Relaxed structures: Ca0.5Pb0.5Zr0.5Ge0.5O3/NaSbO3 on Ca0.5Pb0.5Zr0.5Ge0.5O3(001)

Each layer is strained to the substrate's lattice, and an alloy is one ordered cell. In a superlattice, the layers' middles were held while the interfaces relaxed.

A superlattice of the two layers (Ca5Ge5Na13O72Pb6Sb13Zr6), relaxed in r2SCAN:
120
Lattice="5.555 0 0 0 5.555 0 -0.0981 -0.1535 46.4179" pbc="T T T"
O 4.327 3.96 0.3
O 3.852 1.21 0.386
O 2.463 2.943 1.932
Pb 5.504 2.712 2.025
Ca 2.795 5.398 2.044
O 0.391 5.52 2.081
O 4.076 1.171 3.669
O 4.294 4.139 3.751
Ge 5.546 5.538 3.948
Zr 2.766 2.755 3.988
O 1.238 1.376 4.189
O 1.451 4.346 4.269
O 5.151 0.019 5.824
Ca 2.738 0.101 5.937
Pb 0.026 2.797 5.917
O 3.029 2.585 6.019
O 1.616 4.244 7.586
O 1.296 1.522 7.682
Ge 2.742 2.722 7.872
Zr 5.519 5.499 7.872
O 4.188 3.921 8.061
O 3.867 1.199 8.158
O 2.463 2.869 9.747
Pb 5.464 2.645 9.847
Ca 2.748 5.342 9.824
O 0.331 5.424 9.932
O 4.014 1.078 11.501
O 4.29 4.04 11.613
Zr 2.724 2.694 11.808
Ge 5.501 5.471 11.808
O 1.158 1.348 12.003
O 1.434 4.309 12.115
O 5.117 -0.037 13.684
Ca 2.7 0.045 13.791
Pb -0.016 2.742 13.769
O 2.985 2.519 13.868
O 1.259 1.467 15.538
O 1.581 4.185 15.453
Ge 2.707 2.663 15.732
Zr 5.484 5.445 15.733
O 4.149 3.866 15.925
O 3.83 1.14 16.018
O 2.435 2.789 17.603
Pb 5.428 2.606 17.708
Ca 2.718 5.29 17.692
O 0.296 5.376 17.774
O 4.046 1.078 19.365
O 4.187 4.046 19.444
Zr 2.673 2.623 19.645
Ge 5.466 5.412 19.637
O 1.142 1.243 19.847
O 1.288 4.157 19.906
Pb 5.502 2.708 21.526
Na 2.635 5.474 21.492
O 5.034 5.419 21.643
O 2.95 2.52 21.708
O 1.47 4.197 23.233
O 1.095 1.419 23.346
Sb 2.682 2.616 23.621
Sb 5.436 5.4 23.564
O 4.264 3.816 23.903
O 3.881 1.061 23.963
O 0.384 -0.077 25.477
Na 5.415 2.441 25.502
O 2.178 2.774 25.499
Na 2.71 5.233 25.496
O 3.864 1.05 27.034
O 4.26 3.824 27.039
Sb 2.678 2.628 27.393
Sb 5.452 5.399 27.378
O 1.086 1.427 27.713
O 1.485 4.202 27.742
Na 2.631 0.03 29.285
O 3.183 2.503 29.281
Na -0.051 2.805 29.282
O 4.952 5.29 29.276
O 1.091 1.425 30.829
O 1.49 4.203 30.829
Sb 2.679 2.624 31.175
Sb 5.457 5.402 31.175
O 3.868 1.045 31.52
O 4.268 3.823 31.52
O 0.397 -0.039 33.08
Na 5.409 2.444 33.08
O 2.184 2.739 33.08
Na 2.727 5.221 33.08
O 3.868 1.045 34.64
O 4.268 3.823 34.64
Sb 2.679 2.624 34.985
Sb 5.457 5.402 34.985
O 1.091 1.425 35.331
O 1.49 4.203 35.331
Na 2.631 0.027 36.891
O 3.175 2.509 36.891
Na -0.05 2.804 36.891
O 4.961 5.287 36.891
O 1.096 1.416 38.431
O 1.487 4.193 38.427
Sb 2.678 2.619 38.785
Sb 5.461 5.396 38.782
O 3.875 1.044 39.128
O 4.265 3.823 39.128
O 0.422 -0.05 40.673
Na 5.407 2.433 40.668
O 2.166 2.737 40.672
Na 2.736 5.208 40.672
O 3.88 1.043 42.198
O 4.267 3.806 42.209
Sb 2.688 2.607 42.565
Sb 5.459 5.387 42.558
O 1.117 1.398 42.92
O 1.49 4.171 42.932
Na 2.672 0.005 44.431
Na -0.056 2.804 44.405
O 5.013 5.304 44.429
O 3.184 2.482 44.471
O 1.051 1.592 46.164
O 1.623 4.299 46.184
Zr -0.078 -0.116 46.393
Sb 2.675 2.654 46.368
